Relaxed crystal structures

NbBO4 (I41/amd), relaxed in r2SCANh:
{"group": "I4_1/amd", "origin": 2, "cell": {"a": 6.219, "c": 5.457}, "sites": [["Nb", "4a", 0, 0.75, 0.125], ["B", "4b", 0, 0.25, 0.375], ["O", "16h", 0, 0.0719, 0.1998]]}

Nb7ReB8O32 (I-42m), relaxed in r2SCANh:
{"group": "I-42m", "cell": {"a": 8.822, "c": 10.856}, "sites": [["Re", "2a", 0, 0, 0], ["Nb", "2b", 0, 0, 0.5], ["Nb", "4d", 0, 0.5, 0.25], ["Nb", "8i", 0.2497, 0.2497, 0.3766], ["B", "4e", 0, 0, 0.2494], ["B", "4c", 0, 0.5, 0], ["B", "8i", 0.2504, 0.2504, 0.1257], ["O", "8i", 0.0885, 0.0885, 0.336], ["O", "8i", 0.0867, 0.0867, 0.8433], ["O", "16j", 0.5881, 0.0892, 0.0879], ["O", "8i", 0.163, 0.163, 0.0366], ["O", "8i", 0.3398, 0.3398, 0.0373], ["O", "16j", 0.3406, 0.1634, 0.2137]]}

Nb7TcB8O32 (I-42m), relaxed in r2SCANh:
{"group": "I-42m", "cell": {"a": 8.82, "c": 10.852}, "sites": [["Tc", "2a", 0, 0, 0], ["Nb", "2b", 0, 0, 0.5], ["Nb", "4d", 0, 0.5, 0.25], ["Nb", "8i", 0.2498, 0.2498, 0.3769], ["B", "4e", 0, 0, 0.2489], ["B", "4c", 0, 0.5, 0], ["B", "8i", 0.2505, 0.2505, 0.1259], ["O", "8i", 0.0886, 0.0886, 0.3358], ["O", "8i", 0.0867, 0.0867, 0.8434], ["O", "16j", 0.5881, 0.0891, 0.0878], ["O", "8i", 0.1633, 0.1633, 0.0366], ["O", "8i", 0.34, 0.34, 0.0374], ["O", "16j", 0.3409, 0.1637, 0.2139]]}

BiNb7B8O32 (I-42m), relaxed in r2SCANh:
{"group": "I-42m", "cell": {"a": 8.842, "c": 10.959}, "sites": [["Bi", "2a", 0, 0, 0], ["Nb", "2b", 0, 0, 0.5], ["Nb", "4d", 0, 0.5, 0.25], ["Nb", "8i", 0.2482, 0.2482, 0.3742], ["B", "4e", 0, 0, 0.2517], ["B", "4c", 0, 0.5, 0], ["B", "8i", 0.2524, 0.2524, 0.1258], ["O", "8i", 0.0889, 0.0889, 0.3384], ["O", "8i", 0.0909, 0.0909, 0.8336], ["O", "16j", 0.5879, 0.0894, 0.0882], ["O", "8i", 0.1667, 0.1667, 0.0352], ["O", "8i", 0.3408, 0.3408, 0.0383], ["O", "16j", 0.3388, 0.161, 0.2128]]}

AlNb8B7O32 (I-42m), relaxed in r2SCANh:
{"group": "I-42m", "cell": {"a": 8.831, "c": 11.088}, "sites": [["Al", "2a", 0, 0, 0], ["B", "2b", 0, 0, 0.5], ["B", "4d", 0, 0.5, 0.25], ["B", "8i", 0.2482, 0.2482, 0.8802], ["Nb", "4e", 0, 0, 0.2588], ["Nb", "4c", 0, 0.5, 0], ["Nb", "8i", 0.2515, 0.2515, 0.1319], ["O", "8i", 0.0972, 0.0972, 0.1055], ["O", "8i", 0.089, 0.089, 0.5857], ["O", "16j", 0.5858, 0.0912, 0.837], ["O", "8i", 0.1588, 0.1588, 0.7886], ["O", "8i", 0.3363, 0.3363, 0.7955], ["O", "16j", 0.3349, 0.1573, 0.9663]]}

Ti2Nb11B11O48 (C2), relaxed in r2SCANh:
{"group": "C2", "cell": {"a": 8.82, "b": 16.593, "c": 8.824, "beta": 89.96}, "sites": [["Ti", "2a", 0, -0.0002, 0], ["Nb", "2a", 0, 0.3331, 0], ["Nb", "2a", 0, 0.6669, 0], ["B", "2a", 0, 0.1653, 0], ["B", "2a", 0, 0.5, 0], ["B", "2a", 0, 0.8347, 0], ["Nb", "2b", 0, 0.1668, 0.5], ["Nb", "2b", 0, 0.4907, 0.5], ["Nb", "2b", 0, 0.8417, 0.5], ["B", "2b", 0, 0.0026, 0.5], ["B", "2b", 0, 0.3312, 0.5], ["Ti", "2b", 0, 0.6656, 0.5], ["Nb", "4c", 0.244, 0.2532, 0.2416], ["Nb", "4c", 0.2589, 0.579, 0.2391], ["Nb", "4c", 0.2469, 0.9175, 0.2439], ["B", "4c", 0.2488, 0.083, 0.2491], ["B", "4c", 0.2524, 0.4171, 0.2438], ["B", "4c", 0.2496, 0.7495, 0.2503], ["O", "4c", 0.0878, 0.2243, 0.0882], ["O", "4c", 0.9118, 0.1088, 0.088], ["O", "4c", 0.0902, 0.5581, 0.0861], ["O", "4c", 0.9128, 0.4411, 0.0903], ["O", "4c", 0.0883, 0.8922, 0.0902], ["O", "4c", 0.9096, 0.7754, 0.0865], ["O", "4c", 0.0868, 0.0587, 0.591], ["O", "4c", 0.9095, 0.9437, 0.5872], ["O", "4c", 0.0907, 0.3896, 0.588], ["O", "4c", 0.913, 0.2748, 0.5916], ["O", "4c", 0.1022, 0.7378, 0.599], ["O", "4c", 0.898, 0.5946, 0.6011], ["O", "4c", 0.3401, 0.0238, 0.3396], ["O", "4c", 0.1612, 0.025, 0.1607], ["O", "4c", 0.1628, 0.1423, 0.3399], ["O", "4c", 0.3403, 0.1425, 0.1628], ["O", "4c", 0.34, 0.3614, 0.3316], ["O", "4c", 0.1615, 0.3584, 0.154], ["O", "4c", 0.1619, 0.4712, 0.3317], ["O", "4c", 0.3408, 0.4746, 0.1536], ["O", "4c", 0.3369, 0.6913, 0.3405], ["O", "4c", 0.1593, 0.691, 0.1628], ["O", "4c", 0.159, 0.8095, 0.3396], ["O", "4c", 0.3384, 0.808, 0.1608]]}

PaNb7B8O32 (I-42m), relaxed in r2SCANh:
{"group": "I-42m", "cell": {"a": 8.892, "c": 10.993}, "sites": [["Pa", "2a", 0, 0, 0], ["Nb", "2b", 0, 0, 0.5], ["Nb", "4d", 0, 0.5, 0.25], ["Nb", "8i", 0.2467, 0.2467, 0.3736], ["B", "4e", 0, 0, 0.2538], ["B", "4c", 0, 0.5, 0], ["B", "8i", 0.2557, 0.2557, 0.1256], ["O", "8i", 0.0895, 0.0895, 0.339], ["O", "8i", 0.093, 0.093, 0.8267], ["O", "16j", 0.5877, 0.0893, 0.0882], ["O", "8i", 0.1707, 0.1707, 0.0367], ["O", "8i", 0.3436, 0.3436, 0.0391], ["O", "16j", 0.3387, 0.1608, 0.2129]]}

Nb8B8O31S (Cm), relaxed in r2SCANh:
{"group": "Cm", "cell": {"a": 10.997, "b": 12.454, "c": 8.347, "beta": 130.62}, "sites": [["Nb", "2a", 0, 0, 0], ["Nb", "2a", 0.1246, 0, 0.4909], ["Nb", "2a", 0.4777, 0, 0.9662], ["Nb", "2a", 0.6209, 0, 0.5078], ["Nb", "4b", 0.1229, 0.2506, 0.995], ["Nb", "4b", 0.4997, 0.2506, 0.4963], ["B", "2a", 0.2501, 0, 0.9997], ["B", "2a", 0.367, 0, 0.4842], ["B", "2a", 0.744, 0, 0.9915], ["B", "2a", 0.9152, 0, 0.5475], ["B", "4b", 0.25, 0.252, 0.4962], ["B", "4b", 0.3715, 0.251, 0.994], ["O", "2a", 0.1939, 0, 0.311], ["O", "2a", 0.2449, 0, 0.8147], ["O", "2a", 0.3673, 0, 0.6587], ["O", "2a", 0.4209, 0, 0.1679], ["O", "2a", 0.7508, 0, 0.8225], ["O", "2a", 0.8864, 0, 0.6911], ["O", "2a", 0.9207, 0, 0.1771], ["O", "4b", 0.1522, 0.4103, 0.979], ["O", "4b", 0.1613, 0.1617, 0.491], ["O", "4b", 0.1615, 0.0894, 0.9978], ["O", "4b", 0.1622, 0.3386, 0.5049], ["O", "4b", 0.1966, 0.251, 0.8194], ["O", "4b", 0.2491, 0.2561, 0.3191], ["O", "4b", 0.3736, 0.2513, 0.1728], ["O", "4b", 0.4246, 0.2517, 0.6706], ["O", "4b", 0.4548, 0.0896, 0.489], ["O", "4b", 0.4553, 0.163, 0.9855], ["O", "4b", 0.4624, 0.3397, 0.9985], ["O", "4b", 0.4872, 0.4104, 0.5293], ["S", "2a", 0.7007, 0, 0.3112]]}
